Relaxed point defects in HgMo7N28Si14 (P-6)

Each is one defect in a periodic cell, named by the atoms that it adds and removes. Nearby atoms may have rearranged, and its site needn't be the most stable one. Unless it was free, the lattice is the bulk crystal's, which may come from another functional.

N in place of one Si atom (Hg3Mo21N85Si41, charge -4, atomic moments summing to 0.8 μB), loosely relaxed in r2SCAN+rVV10:
150
Lattice="0 0 13.04 11.4683 6.6212 0 0 13.2425 0" pbc="T T T"
Mo 4.377 3.796 0.001
Mo 6.008 8.518 0.001
Mo 3.282 9.472 0.013
Mo 0.554 10.417 0.015
Mo 5.446 11.368 0.033
Mo 7.637 13.242 0.01
Mo 7.095 16.077 0.021
Mo 2.706 12.323 0.053
Mo 4.901 14.227 0.058
N 0.519 1.578 1.196
N 2.741 3.506 1.198
N 0.017 4.403 1.223
N 4.935 5.367 1.232
N 2.185 6.317 1.211
N 9.837 6.295 1.227
N 7.11 7.251 1.239
N 4.373 8.188 1.238
N 1.642 9.137 1.24
N 9.276 9.149 1.222
N 8.755 11.976 1.231
N 10.935 13.86 1.223
N 8.206 14.809 1.24
N 10.377 16.683 1.222
N 7.678 17.662 1.23
N 6.554 10.091 1.252
N 3.813 11.043 1.284
N 1.091 12.003 1.313
N 6.004 12.938 1.279
N 3.15 14.034 1.281
N 5.451 15.781 1.32
N 2.654 14.605 2.377
Si 0.816 1.427 3.003
Si 2.858 3.189 3.01
Si 0.078 4.328 2.977
Si 4.927 5.31 2.992
Si 2.219 6.249 2.954
Si 9.898 6.31 2.987
Si 7.128 7.24 2.984
Si 4.388 8.168 2.981
Si 1.662 9.121 2.981
Si 9.331 9.112 2.968
Si 6.558 10.086 3.004
Si 8.775 11.945 2.971
Si 10.955 13.824 2.961
Si 8.197 14.782 2.979
Si 10.376 16.653 2.958
Si 7.708 17.668 2.971
Si 3.851 11.082 3.075
Si 1.093 11.973 3.133
Si 5.951 12.903 3.065
Si 5.47 15.775 3.148
N 3.29 5.025 3.403
N 0.573 5.948 3.444
N 10.412 7.885 3.404
N 9.878 10.696 3.449
N 1.146 3.105 3.472
N 6.121 4.153 3.467
N 8.243 5.999 3.462
N 5.487 6.912 3.46
N 2.742 7.844 3.45
N 0.015 8.778 3.453
N 7.671 8.819 3.466
N 4.932 9.711 3.479
N 2.193 10.656 3.502
N 7.165 11.641 3.467
N 9.32 13.528 3.453
N 6.607 14.478 3.496
N 8.751 16.353 3.458
N 10.865 18.187 3.451
N 4.493 12.467 3.647
N 4.067 2.544 3.965
N 1.267 13.366 3.959
Hg 11.295 6.673 6.324
Hg 3.788 6.319 6.396
Hg 7.361 13.172 6.44
N 1.091 3.16 9.522
N 3.282 5.058 9.529
N 0.548 5.997 9.53
N 8.185 5.993 9.547
N 2.731 7.898 9.547
N 10.358 7.892 9.539
N 0.005 8.834 9.545
N 7.632 8.841 9.549
N 9.823 10.729 9.54
N 3.826 2.209 9.559
N 6.006 4.099 9.555
N 5.46 6.948 9.551
N 4.908 9.79 9.565
N 2.188 10.732 9.565
N 7.09 11.676 9.578
N 4.368 12.619 9.577
N 1.643 13.563 9.563
N 9.283 13.565 9.553
N 6.549 14.508 9.578
N 8.74 16.397 9.553
N 10.927 18.289 9.566
Si 0.535 1.582 10.027
Si 2.731 3.48 10.032
Si -0.001 4.418 10.044
Si 2.188 6.316 10.041
Si 9.828 6.312 10.046
Si 10.925 13.878 10.049
Si 7.645 4.416 10.062
Si 4.916 5.367 10.055
Si 7.098 7.259 10.059
Si 4.368 8.21 10.063
Si 1.641 9.157 10.065
Si 9.275 9.151 10.051
Si 6.544 10.099 10.078
Si 3.82 11.05 10.094
Si 1.094 11.991 10.076
Si 8.734 11.988 10.063
Si 5.999 12.936 10.099
Si 3.276 13.881 10.087
Si 8.189 14.822 10.07
Si 5.457 15.769 10.083
Si 10.38 16.715 10.061
N 0.508 1.579 11.744
N 2.744 3.512 11.745
N 0.002 4.416 11.764
N 4.928 5.368 11.777
N 2.192 6.322 11.762
N 9.829 6.303 11.772
N 7.1 7.258 11.781
N 4.373 8.212 11.786
N 9.268 9.149 11.773
N 1.647 9.164 11.788
N 6.539 10.103 11.8
N 3.818 11.058 11.82
N 1.103 11.988 11.804
N 8.732 11.986 11.784
N 5.989 12.939 11.823
N 3.277 13.885 11.809
N 10.928 13.871 11.769
N 8.183 14.817 11.792
N 5.461 15.766 11.809
N 10.389 16.704 11.782
N 7.647 17.647 11.784
Mo 2.146 1.945 12.949
Mo 1.653 4.744 13.017
Mo 6.566 5.676 13.03
Mo 3.829 6.626 13.024
Mo 11.467 6.622 13.035
Mo 1.099 7.575 13.019
Mo 8.74 7.565 13.027
Mo 10.91 9.454 13.021
Mo 8.186 10.409 13.033
Mo 10.383 12.291 13.022
Mo 9.834 15.123 13.024
Mo 9.295 17.966 13.023
